Relaxed point defects in Ag2CdSnTe3S (Cm)

Each is one defect in a periodic cell, named by the atoms that it adds and removes. Nearby atoms may have rearranged, and its site needn't be the most stable one. Unless it was free, the lattice is the bulk crystal's, which may come from another functional.

One S vacancy (Ag16Cd8S7Sn8Te24), relaxed in r2SCAN+rVV10:
63
Lattice="-8.7171 -8.9203 0.0017 -8.7171 8.9203 0.0017 26.0113 0 -12.6354" pbc="T T T"
Ag 17.251 -2.105 -12.544
Ag 17.251 2.105 -12.544
Ag 17.162 -7.496 -12.27
Ag 17.162 7.496 -12.27
Te 17.483 -4.693 -11.419
Te 13.233 0 -11.418
Te 21.816 0 -11.394
Te 17.483 4.693 -11.419
S 12.964 -4.433 -11.139
S 17.38 0 -11.137
S 12.964 4.433 -11.139
Sn 6.954 0 -10.199
Cd 15.162 -4.511 -9.719
Sn 10.977 -4.437 -9.71
Sn 15.419 0 -9.668
Cd 19.574 0 -9.705
Sn 10.977 4.437 -9.71
Cd 15.162 4.511 -9.719
Cd 11.417 0 -9.345
Te 6.426 -2.031 -8.236
Te 6.426 2.031 -8.236
Te 6.434 -6.695 -8.03
Te 2.064 -2.291 -8.023
Te 10.742 -2.292 -7.954
Te 2.064 2.291 -8.023
Te 10.742 2.292 -7.954
Te 6.434 6.695 -8.03
Ag 8.386 -2.469 -6.365
Ag 4.304 -1.914 -6.415
Ag 4.304 1.914 -6.415
Ag 8.386 2.469 -6.365
Ag 4.238 -6.856 -6.273
Ag -0.131 -2.481 -6.299
Ag -0.131 2.481 -6.299
Ag 4.238 6.856 -6.273
Te 8.798 0 -5.083
Te 4.439 -4.375 -5.009
Te 0.082 0 -5.036
Te 4.439 4.375 -5.009
S -0.097 -4.49 -4.795
S -4.431 0 -4.802
S 4.275 0 -4.754
S -0.097 4.49 -4.795
Cd 2.079 -4.41 -3.367
Sn -6.437 0 -3.355
Cd -2.266 0 -3.376
Cd 6.498 0 -3.402
Cd 2.079 4.41 -3.367
Sn -2.058 -4.444 -3.305
Sn 2.278 0 -3.309
Sn -2.058 4.444 -3.305
Te -10.923 -2.251 -1.662
Te -6.597 -2.223 -1.702
Te -6.597 2.223 -1.702
Te -10.923 2.251 -1.662
Te -6.76 -6.771 -1.577
Te -2.157 -2.236 -1.621
Te -2.157 2.236 -1.621
Te -6.76 6.771 -1.577
Ag -13.2 -2.489 -0.09
Ag -13.2 2.489 -0.09
Ag -4.421 -2.471 -0.017
Ag -4.421 2.471 -0.017
